Relaxed surfaces of C9Ti12Pt2Au4 (P-3m1)

Miller indices refer to the conventional cell with roughly a = 3.1 Å, c = 41.4 Å. A slab's termination, or an adsorbate's site, needn't be the most stable one. Unless it was free, the lattice is the bulk crystal's, which may come from another functional.

A (0001) slab (4 Au, 9 C, 2 Pt and 12 Ti atoms), relaxed in r2SCAN:
27
Lattice="3.0718 0 0 -1.5359 2.6602 0 0 0 53.6562" pbc="T T F"
Au 1.536 0.887 7.401
Ti 0 0 9.518
C 0 1.773 10.56
Ti 1.536 0.887 11.92
C 0 0 13.114
Ti 0 1.773 14.309
C 1.536 0.887 15.662
Ti 0 0 16.718
Au 0 1.773 18.858
Pt 1.536 0.887 21.168
Ti 0 0 23.196
C 0 1.773 24.286
Ti 1.536 0.887 25.628
C 0 0 26.828
Ti 0 1.773 28.029
C 1.536 0.887 29.37
Ti 0 0 30.46
Pt 0 1.773 32.488
Au 1.536 0.887 34.799
Ti 0 0 36.938
C 0 1.773 37.994
Ti 1.536 0.887 39.347
C 0 0 40.542
Ti 0 1.773 41.736
C 1.536 0.887 43.096
Ti 0 0 44.138
Au 0 1.773 46.255

A (0001) slab with F added as an adsorbate (16 Au, 36 C, 1 F, 8 Pt and 48 Ti atoms), relaxed in r2SCAN with the first 56 atoms held:
109
Lattice="6.1436 0 0 -3.0718 5.3205 0 0 0 53.6562" pbc="T T F"
Au 1.536 0.887 6.15
Au 4.608 0.887 6.15
Au 0 3.547 6.15
Au 3.072 3.547 6.15
Ti 0 0 8.267
Ti 3.072 0 8.267
Ti -1.536 2.66 8.267
Ti 1.536 2.66 8.267
C 0 1.773 9.309
C 3.072 1.773 9.309
C -1.536 4.434 9.309
C 1.536 4.434 9.309
Ti 1.536 0.887 10.669
Ti 4.608 0.887 10.669
Ti 0 3.547 10.669
Ti 3.072 3.547 10.669
C 0 0 11.863
C 3.072 0 11.863
C -1.536 2.66 11.863
C 1.536 2.66 11.863
Ti 0 1.773 13.058
Ti 3.072 1.773 13.058
Ti -1.536 4.434 13.058
Ti 1.536 4.434 13.058
C 1.536 0.887 14.411
C 4.608 0.887 14.411
C 0 3.547 14.411
C 3.072 3.547 14.411
Ti 0 0 15.467
Ti 3.072 0 15.467
Ti -1.536 2.66 15.467
Ti 1.536 2.66 15.467
Au 0 1.773 17.607
Au 3.072 1.773 17.607
Au -1.536 4.434 17.607
Au 1.536 4.434 17.607
Pt 1.536 0.887 19.918
Pt 4.608 0.887 19.918
Pt 0 3.547 19.918
Pt 3.072 3.547 19.918
Ti 0 0 21.946
Ti 3.072 0 21.946
Ti -1.536 2.66 21.946
Ti 1.536 2.66 21.946
C 0 1.773 23.036
C 3.072 1.773 23.036
C -1.536 4.434 23.036
C 1.536 4.434 23.036
Ti 1.536 0.887 24.378
Ti 4.608 0.887 24.378
Ti 0 3.547 24.378
Ti 3.072 3.547 24.378
C 0 0 25.578
C 3.072 0 25.578
C -1.536 2.66 25.578
C 1.536 2.66 25.578
Ti 0 1.774 26.779
Ti 3.072 1.774 26.779
Ti -1.536 4.434 26.779
Ti 1.536 4.434 26.779
C 1.536 0.887 28.122
C 4.608 0.887 28.122
C 0 3.547 28.122
C 3.072 3.547 28.122
Ti 0 0 29.211
Ti 3.072 0 29.211
Ti -1.536 2.66 29.211
Ti 1.536 2.66 29.211
Pt 0 1.774 31.244
Pt 3.072 1.774 31.244
Pt -1.536 4.433 31.244
Pt 1.536 4.434 31.244
Au 1.536 0.887 33.554
Au 4.608 0.887 33.555
Au 0 3.547 33.555
Au 3.072 3.547 33.555
Ti 0 0 35.696
Ti 3.072 0 35.696
Ti -1.536 2.66 35.696
Ti 1.536 2.66 35.696
C 0 1.773 36.753
C 3.072 1.773 36.753
C -1.536 4.434 36.753
C 1.536 4.434 36.753
Ti 1.536 0.887 38.105
Ti 4.608 0.887 38.103
Ti 0 3.547 38.103
Ti 3.072 3.547 38.103
C 0 0 39.301
C 3.072 0 39.301
C -1.536 2.66 39.303
C 1.536 2.66 39.301
Ti -0.003 1.775 40.499
Ti 3.075 1.775 40.499
Ti -1.536 4.43 40.499
Ti 1.536 4.434 40.495
C 1.536 0.887 41.85
C 4.608 0.885 41.85
C 0.002 3.548 41.85
C 3.07 3.548 41.85
Ti -1.536 2.66 42.944
Ti 1.536 2.663 42.896
Ti 0.002 5.319 42.896
Ti 3.07 5.319 42.896
Au 0.012 1.767 44.991
Au 3.06 1.767 44.991
Au -1.536 4.447 44.991
Au 1.536 4.434 44.984
F 1.536 0.887 46.643

A (0001) slab with F added as an adsorbate (16 Au, 36 C, 1 F, 8 Pt and 48 Ti atoms), relaxed in r2SCAN with the first 56 atoms held:
109
Lattice="6.1436 0 0 -3.0718 5.3205 0 0 0 53.6562" pbc="T T F"
Au 1.536 0.887 6.15
Au 4.608 0.887 6.15
Au 0 3.547 6.15
Au 3.072 3.547 6.15
Ti 0 0 8.267
Ti 3.072 0 8.267
Ti -1.536 2.66 8.267
Ti 1.536 2.66 8.267
C 0 1.773 9.309
C 3.072 1.773 9.309
C -1.536 4.434 9.309
C 1.536 4.434 9.309
Ti 1.536 0.887 10.669
Ti 4.608 0.887 10.669
Ti 0 3.547 10.669
Ti 3.072 3.547 10.669
C 0 0 11.863
C 3.072 0 11.863
C -1.536 2.66 11.863
C 1.536 2.66 11.863
Ti 0 1.773 13.058
Ti 3.072 1.773 13.058
Ti -1.536 4.434 13.058
Ti 1.536 4.434 13.058
C 1.536 0.887 14.411
C 4.608 0.887 14.411
C 0 3.547 14.411
C 3.072 3.547 14.411
Ti 0 0 15.467
Ti 3.072 0 15.467
Ti -1.536 2.66 15.467
Ti 1.536 2.66 15.467
Au 0 1.773 17.607
Au 3.072 1.773 17.607
Au -1.536 4.434 17.607
Au 1.536 4.434 17.607
Pt 1.536 0.887 19.918
Pt 4.608 0.887 19.918
Pt 0 3.547 19.918
Pt 3.072 3.547 19.918
Ti 0 0 21.946
Ti 3.072 0 21.946
Ti -1.536 2.66 21.946
Ti 1.536 2.66 21.946
C 0 1.773 23.036
C 3.072 1.773 23.036
C -1.536 4.434 23.036
C 1.536 4.434 23.036
Ti 1.536 0.887 24.378
Ti 4.608 0.887 24.378
Ti 0 3.547 24.378
Ti 3.072 3.547 24.378
C 0 0 25.578
C 3.072 0 25.578
C -1.536 2.66 25.578
C 1.536 2.66 25.578
Ti 0 1.774 26.78
Ti 3.072 1.773 26.779
Ti -1.536 4.434 26.78
Ti 1.536 4.434 26.78
C 1.536 0.887 28.122
C 4.608 0.887 28.122
C 0 3.547 28.122
C 3.072 3.547 28.122
Ti 0 0 29.211
Ti 3.072 0 29.211
Ti -1.536 2.66 29.211
Ti 1.536 2.66 29.211
Pt 0 1.774 31.244
Pt 3.072 1.773 31.244
Pt -1.536 4.434 31.244
Pt 1.536 4.434 31.244
Au 1.536 0.887 33.557
Au 4.608 0.887 33.557
Au 0 3.547 33.557
Au 3.072 3.547 33.557
Ti 0 0 35.699
Ti 3.072 0 35.699
Ti -1.536 2.66 35.699
Ti 1.536 2.66 35.699
C 0 1.774 36.756
C 3.072 1.773 36.757
C -1.536 4.434 36.756
C 1.536 4.434 36.756
Ti 1.537 0.887 38.107
Ti 4.607 0.887 38.107
Ti 0 3.547 38.105
Ti 3.072 3.546 38.107
C 0 0 39.303
C 3.072 0 39.306
C -1.536 2.66 39.306
C 1.536 2.66 39.306
Ti 0 1.774 40.498
Ti 3.072 1.773 40.508
Ti -1.535 4.433 40.498
Ti 1.535 4.433 40.498
C 0 3.547 41.845
C 1.537 0.887 41.857
C 4.607 0.887 41.857
C 3.072 3.546 41.857
Ti 0 0 42.888
Ti -1.521 2.669 42.919
Ti 1.521 2.669 42.919
Ti 0 5.303 42.919
Au 0 1.736 45.001
Au 3.072 1.773 44.979
Au -1.568 4.452 45.001
Au 1.568 4.452 45.001
F 0 0 46.702

A (0001) slab with F added as an adsorbate (16 Au, 36 C, 1 F, 8 Pt and 48 Ti atoms), relaxed in r2SCAN with the first 56 atoms held:
109
Lattice="6.1436 0 0 -3.0718 5.3205 0 0 0 53.6562" pbc="T T F"
Au 1.536 0.887 6.15
Au 4.608 0.887 6.15
Au 0 3.547 6.15
Au 3.072 3.547 6.15
Ti 0 0 8.267
Ti 3.072 0 8.267
Ti -1.536 2.66 8.267
Ti 1.536 2.66 8.267
C 0 1.773 9.309
C 3.072 1.773 9.309
C -1.536 4.434 9.309
C 1.536 4.434 9.309
Ti 1.536 0.887 10.669
Ti 4.608 0.887 10.669
Ti 0 3.547 10.669
Ti 3.072 3.547 10.669
C 0 0 11.863
C 3.072 0 11.863
C -1.536 2.66 11.863
C 1.536 2.66 11.863
Ti 0 1.773 13.058
Ti 3.072 1.773 13.058
Ti -1.536 4.434 13.058
Ti 1.536 4.434 13.058
C 1.536 0.887 14.411
C 4.608 0.887 14.411
C 0 3.547 14.411
C 3.072 3.547 14.411
Ti 0 0 15.467
Ti 3.072 0 15.467
Ti -1.536 2.66 15.467
Ti 1.536 2.66 15.467
Au 0 1.773 17.607
Au 3.072 1.773 17.607
Au -1.536 4.434 17.607
Au 1.536 4.434 17.607
Pt 1.536 0.887 19.918
Pt 4.608 0.887 19.918
Pt 0 3.547 19.918
Pt 3.072 3.547 19.918
Ti 0 0 21.946
Ti 3.072 0 21.946
Ti -1.536 2.66 21.946
Ti 1.536 2.66 21.946
C 0 1.773 23.036
C 3.072 1.773 23.036
C -1.536 4.434 23.036
C 1.536 4.434 23.036
Ti 1.536 0.887 24.378
Ti 4.608 0.887 24.378
Ti 0 3.547 24.378
Ti 3.072 3.547 24.378
C 0 0 25.578
C 3.072 0 25.578
C -1.536 2.66 25.578
C 1.536 2.66 25.578
Ti 0 1.773 26.778
Ti 3.072 1.773 26.778
Ti -1.536 4.434 26.778
Ti 1.536 4.434 26.778
C 1.536 0.887 28.121
C 4.608 0.887 28.121
C 0 3.547 28.121
C 3.072 3.547 28.12
Ti 0 0 29.209
Ti 3.072 0 29.209
Ti -1.536 2.66 29.209
Ti 1.536 2.66 29.209
Pt 0 1.773 31.241
Pt 3.072 1.774 31.241
Pt -1.536 4.434 31.241
Pt 1.536 4.434 31.241
Au 1.536 0.887 33.553
Au 4.608 0.887 33.553
Au 0 3.547 33.553
Au 3.072 3.547 33.553
Ti 0 0 35.694
Ti 3.072 0 35.693
Ti -1.536 2.66 35.694
Ti 1.536 2.66 35.694
C 0 1.773 36.75
C 3.072 1.773 36.751
C -1.536 4.434 36.751
C 1.536 4.434 36.751
Ti 1.537 0.886 38.101
Ti 4.607 0.886 38.101
Ti 0 3.548 38.101
Ti 3.072 3.547 38.102
C 3.072 0 39.298
C -1.536 2.661 39.299
C 1.536 2.661 39.299
C -3.072 5.32 39.299
Ti 0 1.773 40.489
Ti 3.072 1.776 40.498
Ti -1.538 4.432 40.498
Ti 1.538 4.432 40.498
C 1.538 0.886 41.844
C 4.606 0.886 41.844
C 0 3.549 41.844
C 3.072 3.547 41.854
Ti 0 0.018 42.908
Ti 3.072 0 42.898
Ti -1.52 2.651 42.908
Ti 1.52 2.651 42.908
Au 0 1.773 44.997
Au 3.072 1.78 44.99
Au -1.542 4.43 44.99
Au 1.542 4.43 44.99
F 0 1.773 47.044
